Relaxed point defects in BiSbTe3 (P2/m)

Each is one defect in a periodic cell, named by the atoms that it adds and removes. Nearby atoms may have rearranged, and its site needn't be the most stable one. Unless it was free, the lattice is the bulk crystal's, which may come from another functional.

One interstitial Se atom (Bi10Sb10SeTe30, charge -2), relaxed in r2SCAN+rVV10:
51
Lattice="-7.5208 8.677 -0.001 5.0205 4.3385 10.4199 2.5003 8.677 -10.4188" pbc="T T T"
Se 2.023 10.323 -8.752
Bi -2.485 13.106 -8.465
Te 0.01 13.334 -6.683
Te -3.879 15.241 -6.747
Te -0.18 8.185 -6.623
Sb 1.442 10.791 -6.295
Te 2.528 8.753 -3.789
Te -1.18 10.842 -3.826
Te -1.234 15.172 -3.818
Te -1.279 6.441 -3.736
Te -5.121 13.017 -3.738
Te 2.426 13.046 -3.699
Bi -2.424 17.342 -2.163
Bi -2.5 8.69 -2.06
Sb -6.282 10.807 -2.071
Sb 1.308 10.822 -2.083
Bi -2.495 13.015 -2.081
Bi 5.145 12.983 -2.102
Sb 1.153 6.387 -1.964
Sb 1.356 15.194 -1.969
Te 0.08 4.409 -0.146
Te 0.041 8.707 -0.078
Te -3.799 10.851 -0.05
Te 3.787 10.874 -0.089
Te 0.014 12.983 -0.091
Te -3.705 15.232 -0.097
Te 0.08 17.385 -0.108
Te -3.665 6.576 0.006
Te 3.781 15.15 -0.049
Sb -1.139 15.194 1.842
Sb -1.269 6.622 1.907
Sb -1.275 10.844 1.917
Sb 6.265 10.82 1.899
Bi 2.537 4.489 1.963
Bi 2.501 8.73 1.962
Bi 2.518 13.004 1.95
Bi -5.448 9.095 2.129
Te 5.152 8.618 3.557
Te -2.487 8.699 3.559
Te -2.331 13.082 3.558
Te 1.288 6.575 3.696
Te 1.145 10.832 3.685
Te 1.294 15.227 3.675
Te 1.849 2.578 4.235
Te 0.032 8.418 6.535
Te 3.844 6.537 6.597
Te -3.419 10.809 6.632
Te -0.003 13.046 6.62
Sb -1.064 10.749 8.286
Bi 2.459 8.654 8.388
Te -2.333 12.634 10.016

One interstitial Se atom (Bi10Sb10SeTe30), loosely relaxed in r2SCAN+rVV10:
51
Lattice="-7.5208 8.677 -0.001 5.0205 4.3385 10.4199 2.5003 8.677 -10.4188" pbc="T T T"
Sb 1.292 10.826 -8.386
Bi -2.51 13.047 -8.352
Te 0.103 8.649 -6.705
Te 0.099 12.968 -6.712
Te 3.728 10.86 -6.602
Te -3.804 15.201 -6.614
Te -1.177 10.799 -3.767
Te -1.208 6.432 -3.747
Te 2.443 8.657 -3.703
Te -5.053 12.923 -3.721
Te -1.189 15.169 -3.74
Te 2.438 13.015 -3.646
Te -1.334 19.504 -3.619
Sb 1.271 6.449 -2.059
Bi -2.499 8.649 -2.043
Sb -6.204 10.822 -1.974
Sb 1.246 10.795 -1.993
Bi -2.468 12.952 -2.022
Sb 1.243 15.133 -1.985
Bi -2.536 17.27 -1.972
Bi 5.003 13.012 -1.887
Te 0.074 8.499 -0.098
Te 0.066 4.273 0.014
Te -3.802 6.543 0.038
Te -7.482 8.684 0.017
Te -3.696 10.823 0.042
Te 3.767 10.802 0.03
Te 0.014 12.948 0.023
Te -3.726 15.081 -0.017
Te 0.051 17.428 -0.024
Te 3.761 15.199 0.081
Sb -1.237 6.348 1.898
Sb -1.094 10.56 1.885
Sb -1.11 15.299 1.896
Bi 2.588 8.616 2.01
Sb 6.351 10.923 1.976
Bi 2.532 12.987 2.039
Bi 2.49 4.393 2.106
Bi -4.996 8.7 2.082
Te -2.357 8.448 3.622
Te 1.12 6.511 3.724
Te 5.176 8.683 3.655
Te 1.324 10.724 3.682
Te 1.238 15.156 3.749
Te -2.683 13.918 3.967
Se -2.149 11.437 4.154
Te -0.092 13.029 6.7
Te -0.065 8.665 6.752
Te 3.766 6.566 6.855
Sb -1.281 10.815 8.397
Bi 2.499 8.711 8.51

One interstitial Se atom (Bi10Sb10SeTe30, charge -1, atomic moments summing to 0.6 μB), relaxed in r2SCAN+rVV10:
51
Lattice="-7.5208 8.677 -0.001 5.0205 4.3385 10.4199 2.5003 8.677 -10.4188" pbc="T T T"
Se 2.204 10.407 -8.698
Bi -2.504 13.094 -8.453
Te 0.003 13.279 -6.697
Te -3.88 15.225 -6.731
Te -0.192 8.196 -6.641
Sb 1.403 10.697 -6.251
Te 2.512 8.751 -3.789
Te -1.182 10.848 -3.836
Te -1.231 15.187 -3.83
Te -1.28 6.442 -3.739
Te -5.122 13.022 -3.749
Te 2.439 13.054 -3.713
Bi -2.436 17.349 -2.163
Bi -2.493 8.69 -2.069
Sb -6.273 10.816 -2.083
Sb 1.293 10.824 -2.075
Bi -2.5 13.034 -2.1
Bi 5.103 13.007 -2.086
Sb 1.159 6.389 -1.978
Sb 1.35 15.193 -1.99
Te 0.092 4.416 -0.153
Te 0.028 8.704 -0.078
Te 3.774 10.862 -0.088
Te -0.003 12.992 -0.093
Te -3.717 15.224 -0.098
Te 0.069 17.39 -0.116
Te -3.713 6.579 -0.021
Te -3.797 10.861 -0.048
Te 3.792 15.152 -0.041
Sb -1.249 6.571 1.906
Sb -1.263 10.842 1.901
Sb 6.274 10.811 1.898
Bi 2.491 13.015 1.917
Sb -1.145 15.207 1.852
Bi 2.567 4.497 1.981
Bi 2.496 8.737 1.972
Bi -5.283 8.981 2.116
Te 5.139 8.62 3.572
Te -2.441 8.674 3.573
Te -2.332 13.091 3.566
Te 1.248 6.58 3.707
Te 1.15 10.844 3.678
Te 1.277 15.219 3.676
Te 1.879 2.509 4.199
Te 3.826 6.538 6.601
Te 0.036 8.476 6.568
Te -3.499 10.832 6.59
Te -0.016 13.049 6.619
Sb -1.109 10.787 8.284
Bi 2.484 8.656 8.398
Te -2.367 12.693 10.07
